Relaxed structures: AgIn on amorphous Al2O3

The learned potential PET-MAD made the oxide and the electrode by melting and quenching. DFT then relaxed the atoms toward forces of 0.1 eV/Å.

A periodic stack of oxide and electrode (Ag28Al58In28O87), relaxed in r2SCAN:
201
Lattice="10.5 0 0 0 10.5 0 0 0 28.3873" pbc="T T T"
O 8.771 2.013 0.105
O 4.254 9.842 0.25
Al 1.408 2.698 0.271
O 0.684 6.258 0.27
O 8.726 7.926 0.256
O 6.293 6.276 0.409
Al 8.319 9.729 0.398
O 3.187 2.121 0.543
O 8.897 5.437 0.545
Al 4.569 0.948 0.657
O 0.792 1.024 1.137
O 0.029 3.553 1.124
Al 5.02 5.308 1.155
O 1.803 8.78 1.208
Al 7.388 7.32 1.262
O 3.412 5.972 1.41
O 6.902 8.965 1.472
Al 10.344 5.256 1.688
O 8.544 0.222 1.904
Al 9.104 1.95 1.883
O 5.745 1.007 1.987
O 7.784 3.034 2.471
O 5.686 4.536 2.549
Al 6.843 10.17 2.737
Al 0.77 0.639 2.839
O 1.019 5.916 2.865
O 7.304 6.605 2.882
Al 1.952 8.977 2.874
Al 2.728 6.109 3.01
Al 7.567 4.747 3.102
Al 6.35 2.19 3.179
O 9.327 5.102 3.284
O 2.428 0.164 3.381
O 10.271 1.96 3.366
O 0.265 9.489 3.407
O 2.749 7.715 3.787
O 3.224 4.738 3.929
O 5.983 9.011 4.029
O 7.192 0.861 4.075
O 5.052 2.626 4.237
Al 5.032 4.431 4.322
Al 6.505 7.314 4.278
Al 0.05 5.773 4.382
O 6.968 4.325 4.72
O 5.188 6.234 4.756
Al 0.098 2.643 5.013
Al 0.017 9.062 5.11
Al 2.513 0.459 5.173
O 0.756 4.353 5.244
O 0.355 7.314 5.214
O 1.557 1.842 5.469
O 4.21 0.55 5.639
Al 2.555 4.511 5.574
Al 2.417 7.825 5.592
Al 5.247 9.615 5.595
Al 7.793 0.913 5.739
O 7.553 7.396 5.691
O 1.674 9.454 5.742
O 9.023 2.347 5.77
O 9.151 9.875 5.868
Al 4.886 2.243 6.039
Al 7.743 3.596 6.149
O 4.11 3.877 6.129
O 4.151 8.312 6.128
O 2.775 6.192 6.245
O 6.642 2.209 6.442
Al 4.555 6.56 6.411
O 6.721 10.042 6.496
Al 7.97 8.817 6.687
O 8.29 4.89 7.107
Al 7.45 6.367 7.292
O 5.741 6.262 7.572
O 8.134 7.829 8.098
In 4.059 1.754 8.935
In 6.403 3.439 9.804
Ag 5.487 6.094 10.125
In 2.377 7.46 10.27
In 7.442 8.056 10.284
In 9.225 3.589 10.374
Ag 3.559 4.189 10.477
In 1.519 2.298 10.802
In 6.068 0.465 10.898
Ag 2.99 10.355 10.868
Ag 0.99 5.137 11.056
Ag 4.918 8.477 11.514
In 9.556 6.966 11.991
Ag 8.526 9.984 12.113
Ag 7.717 2.273 12.39
In 5.016 2.944 12.611
In 7.138 5.104 12.623
In 3.939 5.929 12.631
Ag 0.916 0.644 12.942
In 2.426 8.692 13.118
Ag 2.341 3.428 13.416
In 10.039 3.836 13.437
Ag 1.194 6.143 13.7
Ag 6.265 0.167 13.813
In 6.032 7.564 13.991
In 3.567 0.919 14.16
In 10.117 8.912 14.16
Ag 9.029 1.081 14.488
Ag 8.773 6.282 14.793
Ag 6.744 3.266 15.021
Ag 3.351 7.064 15.33
Ag 7.672 8.955 15.623
In 1.01 1.865 15.683
Ag 2.131 9.668 15.908
Ag 1.697 4.615 16.025
Ag 9.244 3.445 16.152
In 0.654 7.347 16.437
Ag 4.869 10.176 16.364
In 4.562 4.864 16.494
In 7.376 0.984 16.689
Ag 5.631 7.486 16.949
Ag 9.961 10.153 16.892
Ag 3.482 2.265 17.031
In 7.424 5.347 17.202
Ag 8.603 7.776 17.942
In 5.939 2.91 18.244
Ag 10.071 5.415 18.168
In 3.423 8.638 18.403
Ag 1.696 0.457 18.492
In 1.031 3.108 18.497
In 2.419 5.902 18.605
In 6.538 9.444 18.837
Ag 0.577 8.514 19.148
Ag 4.306 0.77 19.338
In 8.612 3.288 19.466
In 9.375 0.384 19.743
O 2.295 5.624 20.991
O 9.915 7.129 21.092
O 5.621 1.31 21.167
O 5.072 4.074 21.319
O 6.779 6.694 21.528
O 8.173 4.388 21.646
Al 6.556 4.974 21.743
Al 0.866 6.378 21.69
Al 6.722 0.051 21.814
Al 3.649 5.003 21.89
Al 8.426 7.476 21.874
O 7.521 8.959 22.216
Al 5.715 2.529 22.435
Al 5.846 7.889 22.553
O 0.312 4.919 22.681
O 4.244 6.557 22.71
O 5.137 9.528 22.669
O 7.2 1.416 23.032
Al 9.126 4.667 23.059
O 1.407 7.388 23.074
O 2.981 4 23.26
O 6.208 4.309 23.452
O 8.986 6.634 23.635
O 4.639 1.822 23.732
Al 4.365 10.479 23.883
Al 1.4 4.458 23.968
Al 2.922 6.858 23.985
O 6.41 7.232 24.084
O 9.131 3.385 24.212
O 2.681 0.457 24.338
Al 2.963 2.38 24.33
Al 8.137 1.976 24.397
Al 5.737 5.64 24.506
Al 0.18 7.157 24.557
O 1.28 2.873 24.672
O 3.231 8.387 24.948
O 1.51 5.928 24.952
O 0.326 8.987 24.996
Al 7.896 7.152 25.15
O 4.172 6.005 25.222
O 9.45 1.058 25.261
Al 1.974 9.623 25.278
O 5.254 10.489 25.435
O 7.935 8.979 25.485
Al 5.271 1.741 25.75
O 6.981 2.103 25.732
Al 10.442 2.583 25.798
Al 9.441 9.852 25.803
O 3.798 2.724 25.885
O 6.958 5.702 25.868
O 9.534 6.931 26.075
Al 4.207 7.455 26.199
Al 6.436 9.524 26.368
O 9.928 3.96 26.701
O 5.687 8.049 26.723
O 1.972 9.818 27.042
O 0.913 1.812 27.149
Al 6.469 5.146 27.43
O 3.064 7.29 27.517
O 7.202 0.046 27.591
Al 7.206 1.916 27.576
Al 3.795 3.198 27.599
O 9.755 9.946 27.554
O 5.337 1.873 27.654
O 7.3 3.716 27.811
Al 9.691 6.688 27.822
Al 0.735 0.249 27.936
O 2.274 4.157 27.912
O 4.82 4.596 27.912
Al 9.065 3.773 28.154
Al 2.34 5.867 28.297
Al 2.897 8.906 28.296

A periodic stack of oxide and electrode (Ag28Al58In28O87), relaxed in r2SCAN:
201
Lattice="10.5 0 0 0 10.5 0 0 0 28.0079" pbc="T T T"
O 9.834 1.021 0.041
O 2.266 1.794 0.316
O 7.04 2.508 0.309
O 6.722 7.577 0.576
O 2.091 9.829 0.713
Al 2.066 7.988 0.776
Al 8.173 1.246 0.866
O 4.001 8.066 1.036
Al 0.215 9.985 0.98
O 5.021 3.68 1.126
Al 6.847 4.187 1.187
O 0.195 3.192 1.258
Al 1.321 4.674 1.314
O 2.15 6.373 1.542
Al 2.332 0.816 1.746
O 0.419 8.299 1.696
O 10.27 5.409 2.01
O 6.553 5.603 2.349
Al 7.068 7.271 2.331
O 8.565 0.668 2.431
O 0.752 0.5 2.478
O 7.883 3.625 2.501
Al 9.614 3.827 2.503
Al 4.062 3.334 2.579
O 2.561 4.256 2.664
Al 10.362 7.001 2.73
O 3.598 1.571 2.815
Al 4.353 8.286 2.755
O 8.65 7.384 3.135
O 6.067 8.528 3.126
Al 2.562 5.952 3.196
Al 9.886 1.002 3.499
O 4.011 6.796 3.68
O 3.514 9.517 3.723
O 9.976 2.762 3.884
O 5.121 3.767 3.944
Al 6.952 4.551 3.927
O 1.122 6.598 3.968
Al 4.02 0.674 4.294
O 8.874 5.151 4.558
O 5.786 0.504 4.705
Al 6.28 9.271 4.797
O 6.644 6.177 4.885
Al 8.343 6.864 4.917
O 9.776 0.166 5.059
O 7.408 3.232 5.178
O 2.653 3.005 5.294
Al 9.185 3.581 5.28
Al 4.974 6.61 5.259
O 7.766 8.641 5.415
Al 4.197 3.768 5.528
Al 3.263 9.014 5.579
O 4.956 8.37 5.66
Al 6.525 1.832 5.824
Al 0.972 6.67 5.774
O 9.86 7.465 5.761
O 3.285 0.276 5.891
Al 9.382 9.151 5.995
O 4.195 5.369 6.097
O 2.114 7.928 6.125
O 0.898 5.045 6.347
O 4.959 2.415 6.456
O 10.15 2.669 6.501
Al 1.387 3.393 6.479
Al 9.418 1.051 6.679
O 7.709 1.096 6.776
Al 3.576 1.486 7.23
O 9.821 10.021 7.466
O 2.214 2.485 7.779
In 8.682 6.583 9.092
In 4.332 0.132 9.494
In 9.452 9.844 9.68
In 6.591 8.745 9.77
In 2.075 2.521 10.003
In 0.976 7.564 10.089
In 7.668 4.033 10.502
In 3.006 5.429 10.484
Ag 7.094 1.192 10.641
Ag 4.902 3.221 10.558
Ag 9.968 1.851 10.916
Ag 3.672 8.208 11.02
Ag 1.661 10.316 10.955
Ag 5.731 6.207 11.069
In 9.929 5.644 11.913
In 5.491 9.989 12.438
Ag 1.437 3.774 12.532
Ag 7.673 8.036 12.471
Ag 3.52 1.618 12.567
In 10.457 8.602 12.926
Ag 8.319 0.305 13.081
Ag 2.169 6.561 13.095
In 6.277 2.448 13.21
Ag 4.266 4.484 13.19
Ag 9.116 3.119 13.274
In 7.214 5.415 13.394
In 0.655 1.083 13.458
Ag 4.879 7.327 13.55
Ag 2.705 9.51 13.483
In 0.331 5.149 14.892
In 2.677 2.93 15.045
Ag 8.818 7.154 15.124
In 6.753 9.001 15.112
In 4.783 0.648 15.324
Ag 9.528 9.989 15.503
Ag 7.516 1.541 15.634
Ag 1.168 7.86 15.554
Ag 5.529 3.534 15.832
Ag 8.256 4.36 15.787
In 3.726 5.789 15.807
Ag 3.898 8.554 15.864
Ag 1.871 0.204 15.997
In 10.258 2.321 16.027
Ag 10.179 6.312 17.547
Ag 8.125 8.568 17.589
In 1.788 4.413 17.733
In 3.391 2.034 17.892
In 7.391 5.847 17.988
In 0.319 9.142 18.05
Ag 8.969 0.834 18.096
In 5.218 7.686 18.206
Ag 3.409 9.844 18.326
In 6.789 2.719 18.356
Ag 4.707 4.675 18.394
In 9.634 3.74 18.882
In 2.328 7.056 19.121
Al 3.257 0.586 20.842
O 4.598 1.867 20.91
O 7.686 8.508 20.976
O 7.474 0.936 21.09
O 2.07 9.845 21.088
O 9.998 3.407 21.238
O 4.636 4.518 21.327
O 9.894 0.675 21.407
O 2.225 2.076 21.421
Al 8.836 2.096 21.525
Al 8.519 9.909 21.587
Al 5.833 0.942 21.726
O 4.681 10.063 21.676
Al 3.684 3.146 21.774
Al 0.66 10.104 21.989
Al 1.019 3.197 22.077
O 5.457 7.248 22.1
Al 7.295 7.253 22.05
O 9.996 8.832 22.337
O 2.205 4.46 22.415
O 7.232 5.405 22.361
Al 5.422 5.51 22.415
Al 4.579 8.662 22.689
O 8.316 2.657 23.194
O 8.148 10.194 23.348
O 6.043 1.516 23.356
O 3.908 2.989 23.635
Al 8.126 4.406 23.563
O 1.032 0.042 23.733
O 7.889 7.543 23.686
O 0.621 2.817 23.816
O 3.158 8.627 23.8
Al 3.157 4.561 23.882
Al 9.185 8.777 23.942
O 4.711 5.464 24.101
Al 7.669 1.183 24.212
O 5.532 9.018 24.172
O 9.547 5.013 24.438
Al 1.666 9.128 24.582
Al 0.382 1.337 24.735
Al 5.03 2.063 24.727
O 0.189 8.221 24.89
Al 0.462 4.15 24.965
Al 6.848 8.198 24.96
O 7.225 4.51 25.129
O 2.031 5.016 25.18
Al 4.118 9.505 25.201
O 3.961 0.787 25.314
O 9.255 0.947 25.306
O 6.547 1.207 25.672
Al 5.574 5.165 25.692
O 8.225 9.009 25.685
O 1.351 1.627 26.149
O 5.013 3.447 26.142
O 6.444 6.854 26.086
O 2.504 9.56 26.082
Al 8.714 4.725 26.202
O 10.107 3.625 26.471
Al 0.008 7.705 26.572
O 5.198 9.083 26.658
Al 8.963 10.336 26.716
Al 2.825 0.775 26.84
Al 2.525 5.652 26.823
O 9.258 6.473 26.752
O 4.26 6.113 26.892
Al 6.014 0.149 26.987
O 1.6 7.17 27.171
Al 7.656 6.722 27.393
O 10.127 9.173 27.445
O 4.665 1.024 27.745
Al 0.677 2.542 27.651
Al 5.328 2.651 27.716
O 1.863 4.334 27.71
O 7.527 4.988 27.716
Al 5.071 7.591 27.656
O 7.527 10.434 27.839

A periodic stack of oxide and electrode (Ag28Al58In28O87), relaxed in r2SCAN:
201
Lattice="10.5 0 0 0 10.5 0 0 0 28.3057" pbc="T T T"
O 8.473 8.521 0.075
O 6.249 0.207 0.29
O 0.781 0.803 0.269
O 8.439 2.075 0.448
O 5.894 7.556 0.456
Al 6.63 5.988 0.605
Al 9.566 7.274 0.734
Al 6.796 9.025 0.656
Al 9.96 1.565 1.116
Al 2.289 1.502 1.277
Al 3.574 6.104 1.303
O 5.136 5.12 1.352
Al 2.075 8.788 1.508
O 8.206 6.384 1.563
Al 7.261 1.046 1.687
O 0.565 7.699 1.736
O 3.311 2.821 2.01
O 6.171 2.283 2.204
O 3.355 7.707 2.226
O 2.402 10.424 2.232
O 0.758 2.204 2.299
Al 5.005 3.518 2.34
O 2.264 5.291 2.281
O 7.045 9.71 2.326
O 9.028 0.899 2.505
Al 1.092 6.426 3.005
Al 8.325 6.023 3.262
Al 2.547 3.698 3.384
O 10.07 5.628 3.461
Al 10.256 1.459 3.624
O 4.252 4.242 3.831
O 7.363 4.694 3.793
Al 6.93 9.002 3.905
Al 2.401 0.318 3.966
O 8.151 7.628 4.096
Al 3.66 7.846 4.055
O 5.522 7.979 4.236
O 1.754 7.452 4.294
O 2.745 1.986 4.434
O 0.673 0.16 4.467
O 9.768 2.765 4.633
O 1.511 4.469 4.674
O 3.411 9.566 4.66
Al 10.228 4.486 4.891
O 6.957 10.264 5.239
Al 4.43 4.882 5.441
O 3.902 6.593 5.407
Al 7.376 4.418 5.517
O 5.445 2.443 5.561
O 8.887 5.487 5.774
Al 8.664 7.276 5.776
Al 3.77 2.197 5.902
Al 5.549 7.218 5.93
Al 1.282 7.527 6.024
O 10.093 8.256 6.012
Al 6.736 1.462 6.118
O 6.003 5.41 6.076
Al 0.258 9.949 6.103
O 7.88 2.852 6.333
Al 9.613 2.379 6.434
O 3.373 3.868 6.49
Al 1.733 4.517 6.52
Al 3.464 9.691 6.476
O 7.209 7.837 6.595
O 1.79 9.124 6.672
O 9.849 0.723 6.772
O 0.22 3.679 6.753
O 4.902 8.727 6.836
O 3.471 0.84 6.91
Al 6.536 9.468 6.873
O 1.425 6.133 6.952
O 6.629 0.529 7.607
In 3.455 0.702 9.671
In 5.367 5.566 9.843
In 6.565 0.334 9.858
In 0.23 4.248 10.036
In 2.542 6.612 10.044
Ag 7.088 8.127 10.132
In 3.021 3.432 10.378
Ag 9.139 10.251 10.619
Ag 4.388 8.705 10.653
Ag 8.499 2.68 10.787
In 8.158 5.585 10.782
Ag 1.535 9.362 10.924
In 0.013 7.04 11.472
In 0.626 1.471 11.607
In 5.38 1.937 11.955
Ag 4.116 4.835 12.468
Ag 5.84 6.905 12.485
Ag 3.01 7.476 12.946
In 3.424 10.37 12.865
In 6.831 4.162 12.966
Ag 8.236 1.171 13.117
In 7.16 9.123 13.05
Ag 2.662 2.53 13.202
In 1.422 5.077 13.165
In 10.126 9.332 13.183
Ag 9.587 3.608 13.402
Ag 8.573 6.63 13.761
Ag 0.444 1.307 14.487
Ag 5.904 0.559 14.576
Ag 5.111 5.672 15.029
In 4.515 8.582 15.108
Ag 1.69 9.28 15.085
Ag 3.278 1.028 15.56
Ag 7.865 4.617 15.629
Ag 0.098 5.057 15.671
In 8.391 1.782 15.837
Ag 2.436 6.647 15.76
In 2.819 3.841 15.904
In 5.606 3.026 16.036
In 10.029 7.874 16.002
In 7.152 7.383 16.192
In 0.907 1.773 17.196
In 6.272 10.222 17.306
Ag 3.189 9.377 17.63
Ag 4.798 6.954 17.653
In 9.117 3.7 18.142
Ag 1.36 4.457 18.192
In 4 1.569 18.351
Ag 8.232 8.66 18.522
In 0.498 9.157 18.547
Ag 8.821 0.902 18.573
Ag 9.853 6.362 18.645
Ag 6.605 2.794 18.778
Ag 4.246 4.389 18.803
In 2.404 6.879 19.09
In 6.913 5.881 19.193
Al 8.592 9.897 20.965
O 10.333 9.008 21.21
Al 8.277 2.105 21.32
O 2.977 6.883 21.333
O 7.216 0.553 21.413
O 9.581 0.835 21.472
O 3.915 4.063 21.493
O 6.849 6.079 21.451
O 2.521 9.996 21.535
O 4.675 1.404 21.607
O 6.952 3.337 21.613
O 1.426 1.813 21.679
O 5.201 8.854 21.677
Al 0.655 0.019 21.823
Al 3.403 8.489 21.933
Al 2.998 1.15 22.039
Al 5.258 3.102 21.985
O 9.329 3.452 21.975
Al 5.729 0.04 22.126
O 8.042 8.557 22.143
Al 2.976 5.323 22.209
Al 6.506 7.645 22.157
Al 7.98 4.822 22.301
Al 9.669 7.799 22.297
O 9.396 6.06 22.389
Al 0.491 3.112 22.468
O 1.303 4.746 22.662
Al 0.184 5.805 23.609
O 0.383 7.571 23.621
O 0.778 10.185 23.568
O 3.169 8.232 23.665
O 3.028 1.318 23.803
O 5.288 3.024 23.772
O 3.69 5.544 23.838
O 5.508 0.1 23.866
O 6.007 7.468 23.864
O 7.577 4.991 24.009
O 0.474 2.546 24.151
Al 1.556 8.655 24.477
Al 1.469 0.951 24.607
Al 4.33 7.098 24.574
Al 4.577 1.593 24.652
Al 4.648 4.34 24.803
Al 6.918 6.288 24.909
O 0.021 5.204 25.274
Al 5.596 9.659 25.427
O 5.372 5.736 25.608
O 2.053 9.95 25.648
O 3.82 3.064 25.697
Al 0.263 3.356 25.74
O 1.917 7.261 25.84
O 8.287 6.92 25.904
O 4.47 8.308 25.96
O 4.835 0.604 26.133
O 7.147 9.393 26.055
O 1.236 1.729 26.261
O 10.142 9.413 26.517
O 9.196 3.566 26.566
Al 9.071 5.43 26.588
Al 8.592 8.658 26.551
Al 2.633 2.693 26.877
O 1.583 4.127 26.928
Al 1.396 5.917 26.93
Al 3.054 8.044 26.978
Al 1.047 10.263 27.097
O 6.148 2.719 27.331
Al 7.747 3.225 27.582
Al 5.211 1.331 27.676
O 7.598 5.031 27.747
O 10.274 6.235 27.742
O 2.866 6.495 28.013
O 3.39 1.664 28.109
O 2.221 9.134 28.104

A periodic stack of oxide and electrode (Ag28Al58In28O87), relaxed in r2SCAN:
201
Lattice="10.5 0 0 0 10.5 0 0 0 27.9337" pbc="T T T"
O 8.922 5.705 0.02
O 8.265 0.228 0.255
O 8.055 2.848 0.426
Al 4.912 5.01 0.506
O 5.333 3.24 0.736
Al 7.668 6.903 0.656
O 5.898 6.405 0.77
O 3.188 5.172 0.989
O 4.6 0.579 1.105
O 3.759 8.378 1.102
O 0.66 6.255 1.329
Al 2.107 7.482 1.262
Al 2.935 10.046 1.305
Al 0.777 1.975 1.397
O 7.024 8.409 1.647
Al 6.908 3.052 1.692
Al 8.533 0.55 1.927
O 1.601 3.392 1.91
Al 5.316 7.906 1.945
O 2.176 1.016 2.012
O 1.475 9.029 2.015
O 8.408 6.539 2.325
O 9.883 1.64 2.44
O 7.001 1.357 2.498
Al 2.152 4.993 2.525
O 9.238 9.611 2.628
Al 5.389 0.622 2.697
O 6.702 4.322 2.817
Al 10.081 6.149 2.759
O 2.579 6.733 2.88
Al 8.222 8.233 2.982
Al 2.755 2.384 3.139
O 5.239 9.434 3.124
O 5.197 6.868 3.478
Al 0.443 9.083 3.518
O 3.331 4.066 3.564
O 4.338 1.624 3.704
O 0.6 5.058 3.693
Al 6.454 5.63 3.92
O 9.924 7.588 3.875
Al 10.366 1.541 4.129
O 1.516 2.076 4.396
Al 3.353 7.227 4.386
O 7.476 8.27 4.629
O 0.025 10.382 4.692
Al 5.841 9.023 4.76
O 1.84 8.439 4.853
O 9.024 2.143 5.104
O 7.909 5.692 5.098
Al 3.925 4.449 5.193
O 6.064 0.232 5.295
O 5.58 4.978 5.392
Al 1.057 5.128 5.406
O 2.777 5.806 5.446
Al 4.726 1.595 5.508
Al 8.913 7.196 5.503
O 4.319 8.402 5.469
Al 7.47 1.3 5.769
O 6.313 2.599 5.904
O 3.244 0.586 6.086
O 3.595 2.97 6.056
Al 7.131 4.254 6.088
O 0.045 6.341 6.128
Al 2.965 9.365 6.136
Al 1.998 2.067 6.157
O 0.877 3.656 6.339
Al 0.861 7.87 6.418
O 9.745 8.603 6.426
Al 9.933 10.358 6.427
Al 9.82 2.817 6.694
O 8.379 0.447 6.944
O 0.44 1.308 6.888
O 8.456 3.788 7.13
O 1.971 8.725 7.393
In 7.214 7.691 8.806
In 9.43 5.834 9.232
In 8.066 10.474 9.311
In 3.598 2.277 9.516
Ag 10.214 8.716 9.672
In 4.968 9.919 9.721
In 0.82 1.085 9.803
Ag 8.932 2.522 10.234
In 0.81 3.978 10.435
Ag 6.238 1.728 10.552
Ag 2.351 9.508 10.608
Ag 3.388 4.873 10.785
In 6.362 5.659 10.954
Ag 4.164 7.554 11.025
In 1.349 6.905 11.379
Ag 9.05 7.274 11.788
Ag 6.61 8.547 11.883
In 0.117 9.879 12.335
Ag 7.99 0.688 12.435
Ag 7.594 3.623 12.465
Ag 2.533 1.067 12.593
Ag 10.342 2.264 12.619
In 4.795 2.983 12.578
Ag 5.17 0.102 12.902
Ag 2.152 3.87 13.101
In 9.975 5.068 13.165
In 4.148 6.008 13.405
Ag 2.873 8.841 13.403
Ag 7.171 6.18 13.696
In 8.284 8.818 14.112
Ag 0.338 7.684 14.344
Ag 5.421 8.221 14.726
In 8.928 1.746 15.079
In 1.257 2.09 15.1
In 6.216 2.991 15.25
Ag 6.644 0.139 15.429
In 3.866 0.572 15.39
Ag 3.564 3.851 15.604
Ag 0.964 5.153 15.563
In 8.488 4.739 15.796
In 2.755 7.324 15.811
Ag 1.336 9.904 15.866
In 5.372 5.777 16.303
Ag 7.568 7.278 16.632
In 9.186 9.419 16.847
Ag 10.319 3.347 17.395
Ag 2.503 2.214 17.596
Ag 7.996 1.379 17.801
In 5.243 1.775 17.934
Ag 6.193 9.478 17.936
In 9.792 6.266 18.039
In 2.355 5.103 18.113
In 1.353 8.325 18.272
In 0.263 0.815 18.46
In 4.351 7.487 18.583
Ag 3.403 10.206 18.578
O 9.534 6.001 20.342
O 0.155 0.587 20.864
O 3.034 0.383 21.173
Al 10.306 7.291 21.278
O 1.332 8.284 21.413
Al 1.472 10.089 21.389
O 7.926 1.77 21.494
Al 9.104 4.746 21.469
Al 9.607 1.65 21.733
O 10.26 3.384 21.686
O 7.403 4.452 21.744
O 5.035 2.918 21.863
Al 3.639 1.785 21.953
O 9.154 8.239 22.116
Al 6.78 2.844 22.151
O 0.907 5.967 22.224
O 6.365 7.307 22.245
O 2.666 3.275 22.299
Al 1.176 4.159 22.456
O 3.506 5.886 22.72
Al 2.219 7.213 22.653
O 3.676 8.329 22.833
Al 4.204 4.236 22.871
Al 7.64 8.446 22.915
Al 7.293 5.888 23.019
O 9.07 5.564 23.108
Al 4.873 7.014 23.218
O 1.594 10.301 23.216
O 4.124 0.951 23.537
O 9.592 1.117 23.505
O 5.742 5.154 23.513
Al 3.308 9.881 23.535
O 7.128 9.955 23.501
O 6.71 2.204 23.925
Al 7.891 0.847 24.094
Al 0.013 6.051 24.095
O 0.815 4.397 24.16
O 7.609 7.303 24.327
O 1.292 7.392 24.307
Al 0.503 0.526 24.367
Al 5.072 1.973 24.635
O 4.336 3.565 24.58
O 5.003 6.918 25.061
O 3.241 9.289 25.229
O 1.155 1.927 25.295
Al 5.206 5.086 25.312
Al 0.418 3.531 25.611
O 9.863 5.941 25.74
Al 1.655 8.456 25.742
Al 6.615 7.412 25.774
O 0.717 10.001 25.803
O 8.166 0.618 25.856
O 9.211 3.283 26.059
O 6.839 5.375 26.078
O 4.901 1.2 26.259
Al 8.501 4.917 26.425
O 5.891 9.194 26.423
Al 4.312 9.95 26.456
Al 1.554 0.964 26.775
O 4.242 4.8 26.792
Al 7.554 9.728 26.937
O 1.093 4.533 26.961
O 7.847 7.947 27.061
Al 8.821 1.782 27.195
O 1.454 7.481 27.256
Al 0.183 6.104 27.428
O 2.796 2.427 27.46
Al 2.696 4.197 27.498
O 2.784 10.32 27.453
O 0.158 1.54 27.749
Al 4.442 1.906 27.865
